Relaxed structures from a DFT study of B substituting for Si at the metastable form of the coincidence interface of tetragonal MoSi2(110) with O-terminated α-quartz SiO2(0001)

They can include metastable forms and reference structures, such as a clean host or a free molecule. Learned potentials proposed many of the starting structures, and made any amorphous part.

A slab (BMo47O84Si128, net moment 3.6 μB), relaxed in r2SCAN with the first 48 atoms held:
260
Lattice="13.5521 0 0 6.7438 11.755 0 0 0 35.91" pbc="T T F"
Si 11.629 4.915 14.984
Si 16.412 6.561 15.229
Si 6.897 3.696 15.343
Si 12.889 10.057 15.307
Si 10.749 0.169 15.443
Si 2.037 1.526 15.464
O 11.441 3.391 15.498
Si 7.869 8.209 15.552
O 16.243 5.187 16.089
O 13.506 8.804 16.125
O 2.252 0.127 16.235
O 16.265 7.817 16.206
O 7.321 2.45 16.288
O 6.627 4.956 16.338
O 11.479 5.898 16.261
O 17.121 10.687 16.451
O 12.354 11.065 16.483
O 11.217 1.247 16.599
O 8.364 7.029 16.608
O 7.086 9.258 16.568
O 1.825 2.641 16.655
Si 11.406 2.902 17.094
Si 16.162 5.183 17.779
Si 13.852 8.949 17.808
Si 11.579 5.293 17.901
Si 15.999 10.393 17.863
Si 7.041 2.45 17.971
Si 7.023 5.032 18.02
Si 9.335 6.453 18.048
Si 6.999 10.368 17.986
Si 11.564 10.442 18.001
Si 2.583 2.683 18.193
Mo 13.804 3.891 18.23
Mo 16.165 7.792 18.203
Mo 9.335 11.605 18.162
Mo 18.325 11.553 18.248
Mo 4.813 3.811 18.348
Mo 9.316 3.824 18.268
Si 13.864 6.447 18.31
Mo 7.016 7.773 18.266
Mo 11.55 7.816 18.341
Mo 13.792 11.643 18.301
Si 9.194 1.23 18.445
Si 4.851 1.255 18.372
Si 4.839 6.353 18.38
Si 9.421 9.106 18.389
Si 18.327 9.046 18.489
Si 13.203 1.589 18.633
O 3.883 2.499 6.499
O 10.237 9.24 6.721
O 4.847 1.265 6.787
O 8.739 5.078 6.781
O 5.329 7.555 6.796
O 12.908 1.067 6.86
O 15.032 11.207 6.993
O 15.058 5.23 7.103
O 7.736 10.998 7.83
Si 4.484 2.302 7.989
O 8.233 6.039 7.977
O 17.543 9.393 7.971
Si 13.52 0.512 8.241
Si 9.96 9.833 8.201
O 15.644 4.262 8.25
Si 9.053 4.678 8.316
Si 5.044 8.123 8.28
O 9.098 11.273 8.27
O 16.186 9.051 8.38
Si 15.354 10.524 8.402
O 5.635 3.257 8.569
Si 14.59 5.441 8.641
O 10.539 4.721 8.89
O 6.378 8.697 8.983
O 9.105 8.715 9.004
O 11.325 10.264 8.961
O 12.278 0.007 9.149
O 14.403 1.549 9.117
O 8.249 3.499 9.057
O 13.103 5.116 9.102
O 3.601 1.773 9.21
O 14.003 10.101 9.202
O 4.312 7.11 9.309
O 16.297 11.527 9.264
O 15.156 6.666 9.515
Si 6.761 3.432 9.706
Si 7.731 8.614 9.849
Si 11.733 4.974 9.938
Si 2.191 1.687 9.991
Si 12.585 10.153 9.962
Si 17.696 11.652 10.051
Si 16.591 6.888 10.261
O 6.505 4.809 10.511
O 7.722 7.204 10.64
O 6.72 2.171 10.707
O 2.067 3.101 10.769
O 11.421 6.329 10.762
O 12.421 8.806 10.84
O 10.794 1.251 10.923
O 11.861 3.715 10.943
O 7.772 9.835 10.922
O 17.888 10.367 11.034
O 12.562 11.433 10.962
O 2.283 0.48 11.075
O 3.32 5.499 11.052
O 16.435 8.124 11.303
Si 7.167 5.938 11.452
Si 6.375 0.979 11.726
Si 11.922 7.546 11.7
Si 11.227 2.507 11.811
Si 2.563 4.263 11.754
Si 8.367 10.995 11.862
Si 17.18 9.345 12.06
O 8.472 5.299 12.174
O 14.734 4.815 12.391
O 7.762 0.605 12.496
O 6.014 6.391 12.493
O 9.907 3.072 12.574
O 13.177 7.022 12.58
O 10.684 8.016 12.655
O 7.104 11.533 12.725
O 5.236 1.49 12.769
O 3.619 3.657 12.812
O 9.53 10.408 12.838
O 12.353 1.989 12.863
O 16.08 10.187 12.914
O 18.322 8.711 13.034
Si 9.235 4.38 13.247
Si 14.056 5.914 13.349
Si 5.429 7.358 13.639
Si 15.216 11.386 13.561
Si 13.136 0.826 13.657
Si 4.445 2.579 13.665
Si 10.252 9.216 13.65
O 10.439 5.234 13.931
O 15.244 6.667 14.124
O 13.086 5.095 14.348
O 8.138 3.957 14.356
O 11.607 9.699 14.395
O 9.471 0.507 14.527
O 4.319 6.571 14.508
O 14.038 10.762 14.459
O 18.806 11.71 14.535
O 14.227 1.551 14.611
O 3.371 1.828 14.618
O 5.53 3.379 14.559
O 6.721 7.722 14.56
O 9.173 8.721 14.779
Mo 1.442 1.856 20.423
Si 8.219 3.175 20.433
Si 10.451 4.475 20.378
Si 14.955 4.502 20.421
Si 14.996 7.119 20.446
Si 12.708 8.432 20.437
Si 8.194 11.01 20.418
Si 12.714 10.994 20.432
Si 17.192 11.008 20.417
Si 3.675 0.537 20.474
Si 8.175 0.524 20.536
Mo 10.478 1.845 20.517
Mo 5.932 1.86 20.544
Si 3.693 3.2 20.491
Si 12.69 3.278 20.45
Si 5.946 4.451 20.456
Mo 3.68 5.804 20.537
Mo 8.199 5.799 20.469
Mo 12.717 5.816 20.492
Si 5.955 7.088 20.501
Si 10.466 7.107 20.466
Si 8.158 8.384 20.46
Si 17.176 8.394 20.548
Mo 5.941 9.703 20.541
Mo 14.97 9.703 20.541
Si 12.713 0.45 20.598
Mo 10.431 9.721 20.553
Si 4.83 1.215 22.722
Si 9.36 1.225 22.715
Si 13.865 1.232 22.738
Si 2.542 2.522 22.717
Mo 9.34 3.822 22.741
Mo 13.846 3.821 22.724
Si 7.082 5.136 22.713
Si 11.591 5.147 22.726
Si 16.1 5.14 22.747
Si 4.793 6.429 22.731
Si 9.307 6.426 22.693
Si 13.825 6.452 22.72
Mo 11.582 7.753 22.74
Si 9.32 9.055 22.729
Si 13.848 9.066 22.73
Si 18.361 9.053 22.744
Si 16.078 10.353 22.739
Si 7.075 2.517 22.753
Si 11.584 2.526 22.765
Mo 4.81 3.824 22.756
Mo 7.057 7.74 22.762
Mo 16.097 7.741 22.778
Si 7.059 10.341 22.764
Si 11.58 10.358 22.763
Mo 9.292 11.683 22.751
Mo 13.829 11.671 22.783
Mo 18.343 11.666 22.774
Si 10.456 7.106 24.924
Si 3.674 0.537 24.977
Si 12.703 0.539 25.023
Si 8.211 0.585 25.033
Mo 1.427 1.872 24.986
Mo 5.936 1.872 25.014
Si 3.688 3.174 25.034
Si 8.223 3.193 24.993
Si 5.914 4.453 24.994
Si 10.463 4.498 25.028
Si 14.964 4.494 25
Mo 3.675 5.776 24.999
Mo 8.193 5.785 24.987
Mo 12.709 5.804 24.983
Si 5.943 7.073 25.026
Si 14.978 7.138 25.033
Si 8.182 8.368 25.027
Si 17.231 8.406 24.997
Mo 5.93 9.687 24.997
Mo 10.422 9.708 24.979
Mo 14.971 9.723 25.015
Si 8.171 10.997 25.018
Si 17.218 11.01 25.048
Mo 10.48 1.885 25.056
Si 12.703 3.2 25.064
Si 12.73 8.429 25.053
Si 12.714 11.002 25.062
Si 13.786 1.379 27.134
Si 4.751 1.093 27.222
Si 2.572 2.325 27.222
Si 7.113 2.548 27.212
Mo 9.352 3.876 27.208
Mo 13.894 3.881 27.195
Si 7.011 5.031 27.178
Si 9.423 6.466 27.189
Mo 7.08 7.607 27.239
Mo 11.607 7.768 27.186
Mo 16.123 7.804 27.207
Si 7.048 10.103 27.238
Mo 9.22 11.592 27.198
Mo 13.807 11.726 27.247
Mo 18.374 11.669 27.24
Mo 4.785 3.748 27.279
Si 16.147 5.305 27.27
Si 4.776 6.418 27.27
Si 13.905 6.426 27.278
Si 9.362 9.01 27.283
Si 18.387 8.996 27.272
Si 11.466 10.336 27.306
Si 16.071 10.41 27.284
Si 9.375 1.232 27.427
Si 11.653 5.178 27.368
Mo 11.547 2.569 27.503
Mo 13.8 9.159 27.587
B 12.925 7.4 28.823
Si 7.085 11.7 28.923
Si 2.488 3.775 28.967
Si 8.135 5.864 29.029
Si 5.862 1.937 29.088
Si 14.786 7.601 29.355

A slab (BMo47O84Si128, net moment 3.6 μB), relaxed in r2SCAN with the first 48 atoms held:
260
Lattice="13.5521 0 0 6.7438 11.755 0 0 0 35.91" pbc="T T F"
Si 11.629 4.915 14.984
Si 16.412 6.561 15.229
Si 6.897 3.696 15.343
Si 12.889 10.057 15.307
Si 10.749 0.169 15.443
Si 2.037 1.526 15.464
O 11.441 3.391 15.498
Si 7.869 8.209 15.552
O 16.243 5.187 16.089
O 13.506 8.804 16.125
O 2.252 0.127 16.235
O 16.265 7.817 16.206
O 7.321 2.45 16.288
O 6.627 4.956 16.338
O 11.479 5.898 16.261
O 17.121 10.687 16.451
O 12.354 11.065 16.483
O 11.217 1.247 16.599
O 8.364 7.029 16.608
O 7.086 9.258 16.568
O 1.825 2.641 16.655
Si 11.406 2.902 17.094
Si 16.162 5.183 17.779
Si 13.852 8.949 17.808
Si 11.579 5.293 17.901
Si 15.999 10.393 17.863
Si 7.041 2.45 17.971
Si 7.023 5.032 18.02
Si 9.335 6.453 18.048
Si 6.999 10.368 17.986
Si 11.564 10.442 18.001
Si 2.583 2.683 18.193
Mo 13.804 3.891 18.23
Mo 16.165 7.792 18.203
Mo 9.335 11.605 18.162
Mo 18.325 11.553 18.248
Mo 4.813 3.811 18.348
Mo 9.316 3.824 18.268
Si 13.864 6.447 18.31
Mo 7.016 7.773 18.266
Mo 11.55 7.816 18.341
Mo 13.792 11.643 18.301
Si 9.194 1.23 18.445
Si 4.851 1.255 18.372
Si 4.839 6.353 18.38
Si 9.421 9.106 18.389
Si 18.327 9.046 18.489
Si 13.203 1.589 18.633
O 3.884 2.496 6.499
O 10.236 9.24 6.721
O 4.847 1.261 6.789
O 8.735 5.081 6.783
O 5.331 7.553 6.796
O 12.908 1.065 6.86
O 15.03 11.205 6.994
O 15.057 5.229 7.103
O 7.736 10.998 7.829
Si 4.484 2.3 7.99
O 8.229 6.039 7.98
O 17.542 9.39 7.968
Si 13.52 0.511 8.241
Si 9.96 9.832 8.201
O 15.643 4.261 8.251
Si 9.052 4.679 8.317
Si 5.044 8.122 8.28
O 9.097 11.272 8.271
O 16.186 9.049 8.381
Si 15.354 10.522 8.403
O 5.635 3.255 8.569
Si 14.59 5.44 8.641
O 10.538 4.723 8.888
O 6.376 8.696 8.984
O 9.104 8.715 9.005
O 11.325 10.263 8.961
O 12.278 0.006 9.149
O 14.402 1.548 9.117
O 8.249 3.498 9.058
O 13.102 5.115 9.102
O 3.601 1.773 9.211
O 14.003 10.098 9.203
O 4.311 7.109 9.308
O 16.296 11.525 9.264
O 15.155 6.665 9.515
Si 6.761 3.431 9.706
Si 7.731 8.614 9.85
Si 11.732 4.973 9.937
Si 2.19 1.687 9.991
Si 12.584 10.152 9.962
Si 17.695 11.65 10.051
Si 16.59 6.887 10.26
O 6.504 4.809 10.51
O 7.721 7.205 10.641
O 6.72 2.171 10.708
O 2.065 3.1 10.77
O 11.421 6.328 10.763
O 12.42 8.805 10.841
O 10.794 1.248 10.925
O 11.859 3.713 10.941
O 7.771 9.835 10.922
O 17.888 10.364 11.033
O 12.562 11.433 10.961
O 2.283 0.48 11.075
O 3.32 5.498 11.051
O 16.435 8.123 11.303
Si 7.167 5.937 11.452
Si 6.375 0.978 11.726
Si 11.922 7.545 11.7
Si 11.227 2.505 11.811
Si 2.563 4.261 11.754
Si 8.367 10.994 11.862
Si 17.18 9.344 12.06
O 8.473 5.297 12.172
O 14.734 4.814 12.392
O 7.763 0.603 12.495
O 6.015 6.388 12.494
O 9.907 3.071 12.575
O 13.177 7.021 12.58
O 10.684 8.015 12.656
O 7.104 11.533 12.725
O 5.237 1.488 12.771
O 3.619 3.656 12.811
O 9.53 10.407 12.838
O 12.354 1.99 12.863
O 16.081 10.186 12.914
O 18.323 8.71 13.033
Si 9.235 4.379 13.247
Si 14.056 5.913 13.349
Si 5.429 7.357 13.639
Si 15.216 11.385 13.561
Si 13.136 0.826 13.657
Si 4.445 2.578 13.665
Si 10.252 9.216 13.65
O 10.439 5.234 13.93
O 15.244 6.667 14.124
O 13.087 5.095 14.349
O 8.138 3.957 14.356
O 11.607 9.699 14.395
O 9.471 0.506 14.527
O 4.319 6.571 14.508
O 14.038 10.762 14.459
O 18.806 11.71 14.535
O 14.227 1.551 14.611
O 3.371 1.828 14.618
O 5.53 3.379 14.559
O 6.721 7.722 14.56
O 9.173 8.722 14.779
Mo 1.442 1.856 20.423
Si 8.218 3.176 20.432
Si 10.45 4.475 20.378
Si 14.955 4.503 20.421
Si 14.996 7.119 20.445
Si 12.707 8.432 20.438
Si 8.194 11.011 20.417
Si 12.714 10.994 20.432
Si 17.192 11.008 20.416
Si 3.674 0.538 20.473
Si 8.175 0.525 20.536
Mo 10.478 1.846 20.517
Mo 5.932 1.86 20.544
Si 3.693 3.2 20.492
Si 12.69 3.279 20.45
Si 5.946 4.452 20.457
Mo 3.68 5.804 20.536
Mo 8.199 5.8 20.471
Mo 12.716 5.817 20.493
Si 5.954 7.088 20.501
Si 10.465 7.106 20.465
Si 8.158 8.385 20.46
Si 17.175 8.393 20.548
Mo 5.941 9.704 20.541
Mo 14.969 9.703 20.539
Si 12.713 0.45 20.598
Mo 10.431 9.721 20.553
Si 4.829 1.217 22.722
Si 9.359 1.226 22.715
Si 13.863 1.234 22.738
Si 2.541 2.524 22.717
Mo 9.339 3.822 22.741
Mo 13.846 3.823 22.725
Si 7.081 5.138 22.714
Si 11.59 5.147 22.728
Si 16.1 5.142 22.749
Si 4.791 6.43 22.733
Si 9.307 6.428 22.695
Si 13.826 6.451 22.716
Mo 11.581 7.755 22.745
Si 9.318 9.057 22.728
Si 13.847 9.065 22.731
Si 18.362 9.054 22.741
Si 16.078 10.353 22.736
Si 7.073 2.518 22.754
Si 11.584 2.526 22.765
Mo 4.81 3.825 22.756
Mo 7.057 7.742 22.762
Mo 16.095 7.742 22.774
Si 7.058 10.343 22.763
Si 11.578 10.362 22.762
Mo 9.29 11.685 22.75
Mo 13.829 11.67 22.783
Mo 18.343 11.667 22.772
Si 10.459 7.114 24.936
Si 3.671 0.538 24.975
Si 12.702 0.541 25.023
Si 8.209 0.589 25.03
Mo 1.425 1.875 24.986
Mo 5.933 1.874 25.014
Si 3.687 3.176 25.032
Si 8.222 3.194 24.991
Si 5.917 4.455 24.998
Si 10.459 4.499 25.02
Si 14.963 4.499 25.004
Mo 3.679 5.775 25
Mo 8.193 5.785 24.987
Mo 12.707 5.808 24.984
Si 5.942 7.075 25.03
Si 14.972 7.134 25.043
Si 8.18 8.369 25.021
Si 12.722 8.424 25.048
Si 17.234 8.411 24.984
Mo 5.929 9.688 24.996
Mo 10.423 9.707 24.98
Mo 14.969 9.728 25.016
Si 8.17 10.999 25.019
Si 17.219 11.012 25.046
Mo 10.48 1.885 25.056
Si 12.703 3.199 25.067
Si 12.707 11.003 25.065
Si 13.788 1.383 27.137
Si 4.751 1.097 27.223
Si 2.575 2.329 27.214
Si 7.115 2.551 27.209
Mo 9.352 3.869 27.199
Mo 13.893 3.89 27.203
Si 7.013 5.037 27.189
Si 9.417 6.454 27.182
Mo 7.084 7.613 27.236
Mo 11.584 7.781 27.195
Mo 16.109 7.799 27.203
Si 7.042 10.109 27.238
Mo 9.214 11.598 27.198
Mo 13.803 11.73 27.245
Mo 18.376 11.662 27.237
Mo 4.783 3.751 27.282
Si 11.644 5.166 27.321
Si 16.148 5.314 27.273
Si 4.769 6.424 27.285
Si 13.888 6.435 27.318
Si 9.352 9.013 27.268
Si 18.386 8.992 27.285
Si 11.457 10.349 27.319
Si 16.074 10.404 27.283
Si 9.376 1.225 27.434
Mo 11.546 2.562 27.505
Mo 13.795 9.168 27.541
B 14.77 7.658 28.852
Si 7.089 11.705 28.926
Si 2.484 3.774 28.961
Si 8.147 5.867 29.039
Si 5.864 1.95 29.086
Si 12.911 7.421 29.347

A slab (BMo47O84Si128, net moment 3.6 μB), relaxed in r2SCAN with the first 48 atoms held:
260
Lattice="13.5521 0 0 6.7438 11.755 0 0 0 35.91" pbc="T T F"
Si 11.629 4.915 14.984
Si 16.412 6.561 15.229
Si 6.897 3.696 15.343
Si 12.889 10.057 15.307
Si 10.749 0.169 15.443
Si 2.037 1.526 15.464
O 11.441 3.391 15.498
Si 7.869 8.209 15.552
O 16.243 5.187 16.089
O 13.506 8.804 16.125
O 2.252 0.127 16.235
O 16.265 7.817 16.206
O 7.321 2.45 16.288
O 6.627 4.956 16.338
O 11.479 5.898 16.261
O 17.121 10.687 16.451
O 12.354 11.065 16.483
O 11.217 1.247 16.599
O 8.364 7.029 16.608
O 7.086 9.258 16.568
O 1.825 2.641 16.655
Si 11.406 2.902 17.094
Si 16.162 5.183 17.779
Si 13.852 8.949 17.808
Si 11.579 5.293 17.901
Si 15.999 10.393 17.863
Si 7.041 2.45 17.971
Si 7.023 5.032 18.02
Si 9.335 6.453 18.048
Si 6.999 10.368 17.986
Si 11.564 10.442 18.001
Si 2.583 2.683 18.193
Mo 13.804 3.891 18.23
Mo 16.165 7.792 18.203
Mo 9.335 11.605 18.162
Mo 18.325 11.553 18.248
Mo 4.813 3.811 18.348
Mo 9.316 3.824 18.268
Si 13.864 6.447 18.31
Mo 7.016 7.773 18.266
Mo 11.55 7.816 18.341
Mo 13.792 11.643 18.301
Si 9.194 1.23 18.445
Si 4.851 1.255 18.372
Si 4.839 6.353 18.38
Si 9.421 9.106 18.389
Si 18.327 9.046 18.489
Si 13.203 1.589 18.633
O 3.882 2.499 6.499
O 10.236 9.238 6.723
O 4.844 1.263 6.787
O 8.737 5.082 6.783
O 5.327 7.555 6.795
O 12.909 1.066 6.858
O 15.031 11.207 6.995
O 15.057 5.227 7.104
O 7.734 10.997 7.831
Si 4.483 2.302 7.989
O 8.232 6.041 7.981
O 17.542 9.391 7.969
Si 13.52 0.512 8.24
Si 9.96 9.833 8.201
O 15.643 4.261 8.253
Si 9.052 4.679 8.316
Si 5.044 8.122 8.279
O 9.097 11.273 8.268
O 16.185 9.05 8.381
Si 15.353 10.523 8.404
O 5.635 3.255 8.568
Si 14.589 5.441 8.642
O 10.538 4.72 8.889
O 6.376 8.696 8.983
O 9.104 8.717 9.007
O 11.324 10.266 8.961
O 12.276 0.008 9.148
O 14.401 1.548 9.117
O 8.249 3.499 9.057
O 13.102 5.116 9.103
O 3.6 1.775 9.211
O 14.002 10.098 9.202
O 4.312 7.109 9.307
O 16.296 11.525 9.267
O 15.155 6.666 9.515
Si 6.761 3.431 9.706
Si 7.73 8.614 9.85
Si 11.732 4.973 9.938
Si 2.19 1.686 9.991
Si 12.584 10.152 9.962
Si 17.696 11.65 10.052
Si 16.591 6.887 10.26
O 6.504 4.808 10.51
O 7.721 7.203 10.639
O 6.719 2.17 10.706
O 2.064 3.097 10.774
O 11.419 6.327 10.764
O 12.418 8.804 10.839
O 10.794 1.247 10.927
O 11.859 3.713 10.942
O 7.769 9.832 10.925
O 3.319 5.496 11.048
O 17.89 10.363 11.032
O 12.563 11.431 10.963
O 2.283 0.476 11.072
O 16.436 8.121 11.304
Si 7.166 5.937 11.452
Si 6.375 0.979 11.726
Si 11.921 7.545 11.7
Si 11.227 2.505 11.812
Si 2.562 4.261 11.754
Si 8.366 10.993 11.862
Si 17.18 9.344 12.06
O 8.472 5.297 12.173
O 14.734 4.817 12.39
O 7.762 0.605 12.497
O 6.014 6.389 12.493
O 9.907 3.071 12.575
O 13.176 7.023 12.58
O 10.683 8.015 12.656
O 7.104 11.535 12.724
O 5.236 1.49 12.769
O 3.618 3.658 12.813
O 9.529 10.407 12.839
O 12.353 1.99 12.865
O 16.08 10.187 12.912
O 18.323 8.711 13.034
Si 9.235 4.38 13.247
Si 14.056 5.914 13.349
Si 5.429 7.358 13.64
Si 15.216 11.385 13.56
Si 13.136 0.827 13.658
Si 4.445 2.579 13.665
Si 10.251 9.216 13.651
O 10.439 5.234 13.93
O 15.244 6.667 14.124
O 13.086 5.095 14.349
O 8.138 3.957 14.356
O 11.606 9.699 14.394
O 9.471 0.506 14.526
O 4.319 6.571 14.508
O 14.038 10.761 14.459
O 18.806 11.71 14.535
O 14.227 1.551 14.612
O 3.371 1.828 14.618
O 5.53 3.379 14.559
O 6.722 7.721 14.56
O 9.173 8.722 14.78
Mo 1.442 1.856 20.422
Si 8.218 3.175 20.434
Si 10.45 4.474 20.38
Si 14.953 4.502 20.419
Si 14.995 7.119 20.444
Si 12.706 8.432 20.438
Si 8.194 11.011 20.419
Si 12.713 10.995 20.432
Si 17.191 11.009 20.417
Si 3.674 0.537 20.474
Si 8.174 0.526 20.537
Mo 10.476 1.846 20.52
Mo 5.932 1.859 20.546
Si 3.692 3.2 20.49
Si 12.69 3.279 20.452
Si 5.946 4.451 20.454
Mo 3.679 5.804 20.532
Mo 8.198 5.799 20.471
Mo 12.716 5.817 20.492
Si 5.955 7.089 20.499
Si 10.465 7.106 20.466
Si 8.158 8.385 20.46
Si 17.175 8.395 20.545
Mo 5.942 9.704 20.541
Mo 14.969 9.704 20.54
Si 12.711 0.45 20.599
Mo 10.43 9.721 20.555
Si 4.827 1.216 22.727
Si 9.358 1.226 22.717
Si 13.861 1.234 22.739
Si 2.538 2.523 22.715
Mo 9.338 3.822 22.746
Mo 13.845 3.824 22.726
Si 7.08 5.137 22.712
Si 11.59 5.147 22.732
Si 16.097 5.14 22.743
Si 4.794 6.431 22.716
Si 9.305 6.426 22.695
Si 13.826 6.45 22.714
Mo 11.581 7.753 22.747
Si 9.319 9.057 22.731
Si 13.846 9.068 22.727
Si 18.362 9.055 22.741
Si 16.076 10.353 22.741
Si 7.071 2.518 22.76
Si 11.582 2.527 22.767
Mo 4.807 3.826 22.752
Mo 7.057 7.742 22.763
Mo 16.097 7.741 22.77
Si 7.058 10.343 22.766
Si 11.578 10.361 22.766
Mo 9.291 11.683 22.755
Mo 13.827 11.672 22.787
Mo 18.341 11.667 22.775
Si 10.455 7.111 24.929
Si 3.671 0.542 24.994
Si 12.701 0.541 25.027
Si 8.204 0.585 25.035
Mo 1.42 1.874 24.979
Mo 5.929 1.876 25.024
Si 3.677 3.173 25.018
Si 8.215 3.193 25.005
Si 5.915 4.454 24.981
Si 10.458 4.498 25.029
Si 14.983 4.51 25.025
Mo 3.667 5.774 24.991
Mo 8.187 5.785 24.988
Mo 12.714 5.81 24.993
Si 5.937 7.074 25.025
Si 14.966 7.137 25.016
Si 8.176 8.37 25.027
Si 12.732 8.427 25.047
Si 17.233 8.408 24.984
Mo 5.929 9.687 24.999
Mo 10.425 9.704 24.986
Mo 14.971 9.719 25.01
Si 8.17 11.002 25.025
Si 17.215 11.013 25.047
Mo 10.478 1.888 25.062
Si 12.713 3.204 25.057
Si 12.708 11.004 25.069
B 16.292 5.418 27.021
Si 13.794 1.391 27.143
Si 2.553 2.351 27.209
Si 7.105 2.539 27.243
Mo 4.707 3.806 27.245
Mo 9.34 3.883 27.209
Mo 13.921 3.896 27.2
Si 6.99 5.024 27.185
Si 4.709 6.402 27.246
Si 9.402 6.463 27.169
Mo 7.069 7.608 27.242
Mo 11.583 7.776 27.188
Mo 16.133 7.773 27.169
Si 7.042 10.107 27.249
Mo 9.214 11.609 27.203
Mo 13.801 11.7 27.24
Mo 18.366 11.674 27.242
Si 4.744 1.11 27.273
Si 11.665 5.181 27.336
Si 14.001 6.419 27.302
Si 9.353 9.021 27.27
Si 18.38 8.986 27.266
Si 11.474 10.352 27.318
Si 16.063 10.395 27.268
Si 9.36 1.234 27.44
Mo 11.541 2.568 27.483
Mo 13.799 9.119 27.591
Si 2.522 4.184 28.617
Si 7.069 11.704 28.933
Si 8.125 5.879 29.028
Si 5.847 1.993 29.122
Si 12.753 7.258 29.298
Si 14.983 7.752 29.376
